Relaxed point defects in Cu3Pt2In3Sn2Hf5 (C2)

Each is one defect in a periodic cell, named by the atoms that it adds and removes. Nearby atoms may have rearranged, and its site needn't be the most stable one. Unless it was free, the lattice is the bulk crystal's, which may come from another functional.

One Cu vacancy (Cu11Hf20In12Pt8Sn8), relaxed in r2SCAN+rVV10:
59
Lattice="-6.9502 -6.2243 6.9538 6.9502 -6.2243 -6.9538 6.9734 6.2243 6.9551" pbc="T T T"
Hf 7.646 -4.767 -4.947
In 6.316 -4.651 -2.122
Pt 4.166 -6.247 -1.388
Hf 2.069 -7.795 -0.702
Sn 2.012 -4.668 -0.736
Sn 8.984 -1.575 -0.725
Hf 1.977 -1.497 -0.657
Cu 0 -6.221 0
Cu 6.962 -3.112 0.001
Sn 4.945 -7.795 0.727
Hf 4.894 -4.683 0.689
Sn 4.939 -1.575 0.727
Hf 11.946 -1.497 0.659
Pt 2.794 -9.364 1.381
Pt 2.796 -3.139 1.372
Pt 9.762 -0.03 1.372
In 0.657 -7.779 2.098
Hf 0.727 -4.694 2.121
In 7.607 -4.651 2.123
Hf 7.689 -1.578 2.12
In 0.657 -1.53 2.088
In 7.622 1.572 2.097
Cu -1.372 -9.373 2.768
Cu 5.587 -6.261 2.774
Cu -1.367 -3.146 2.769
Cu 5.586 -0.039 2.771
In -3.488 -7.902 3.497
Hf 3.489 -7.834 3.475
In 3.507 -4.789 3.481
Hf -3.475 -4.714 3.486
In 10.462 -1.677 3.458
Hf 3.485 -1.61 3.481
In 3.467 1.436 3.475
Hf 10.448 1.51 3.469
Cu 1.387 -6.263 4.184
Cu 8.346 -3.149 4.187
Cu 1.387 -0.037 4.181
Cu 8.341 3.078 4.186
Hf -0.715 -7.802 4.835
Hf -0.706 -1.579 4.832
Hf 6.246 1.53 4.834
Hf 6.277 -4.767 4.948
In -0.649 -4.653 4.858
In 6.316 -1.554 4.857
Pt -2.789 -6.254 5.583
Pt 4.179 -3.14 5.574
Pt 4.177 3.085 5.583
Sn -4.966 -4.7 6.232
Sn 2.029 -1.571 6.228
Hf 2.082 -4.683 6.255
Hf 2.079 1.541 6.266
Cu 0.012 -3.109 6.954
Hf -2.059 -4.683 7.654
Sn 4.989 -4.7 7.677
Hf 4.905 -1.571 7.657
Sn 4.962 1.556 7.691
Pt 2.807 -0.023 8.343
Hf 0.73 -1.579 9.077
In -0.633 -1.53 11.821
